Relaxed surfaces of Au2Hf (I4/mmm)

Miller indices refer to the conventional cell with roughly a = 3.5 Å, c = 8.7 Å. A slab's termination, or an adsorbate's site, needn't be the most stable one. Unless it was free, the lattice is the bulk crystal's, which may come from another functional.

A (110) slab (10 Au and 5 Hf atoms), relaxed in r2SCAN:
15
Lattice="5.0241 0 0 -2.512 4.3614 0 0 0 25.0481" pbc="T T F"
Hf 0 0 7.529
Au 2.512 1.447 7.472
Au 0 2.914 7.472
Hf 2.512 0 9.924
Au 0 1.443 10.038
Au 2.512 2.918 10.038
Hf 0 0 12.524
Au 2.512 1.441 12.524
Au 0 2.92 12.524
Au 0 1.443 15.01
Au 2.512 2.918 15.01
Hf 2.512 0 15.124
Hf 0 0 17.519
Au 2.512 1.447 17.576
Au 0 2.914 17.576

A (001) slab (8 Au and 4 Hf atoms), relaxed in r2SCAN:
12
Lattice="3.5525 0 0 0 3.5525 0 0 0 31.0062" pbc="T T F"
Au 0 0 7.526
Hf 1.776 1.776 8.889
Au 0 0 10.419
Au 1.776 1.776 11.883
Hf 0 0 13.312
Au 1.776 1.776 14.784
Au 0 0 16.223
Hf 1.776 1.776 17.694
Au 0 0 19.123
Au 1.776 1.776 20.587
Hf 0 0 22.117
Au 1.776 1.776 23.48

A (211) slab (14 Au and 7 Hf atoms), relaxed in r2SCAN:
21
Lattice="5.0331 0 0 1.2718 6.9968 0 0 0 25.4176" pbc="T T F"
Au 4.806 2.874 7.564
Hf 2.519 4.152 8.203
Au 5.038 5.524 8.567
Au 2.531 6.816 9.006
Hf 3.798 1.165 9.418
Au 1.321 2.474 10.055
Au 3.799 3.846 10.715
Hf 1.274 5.248 11.12
Au 3.799 6.586 11.7
Au 5.018 0.931 12.115
Hf 2.526 2.26 12.709
Au 5.066 3.588 13.302
Au 2.524 4.93 13.718
Hf 5.049 6.268 14.298
Au 1.252 0.673 14.702
Au 3.73 2.045 15.362
Hf 1.253 3.354 16
Au 3.792 4.7 16.411
Au 1.285 5.992 16.85
Hf 2.532 0.367 17.214
Au 5.279 1.645 17.854
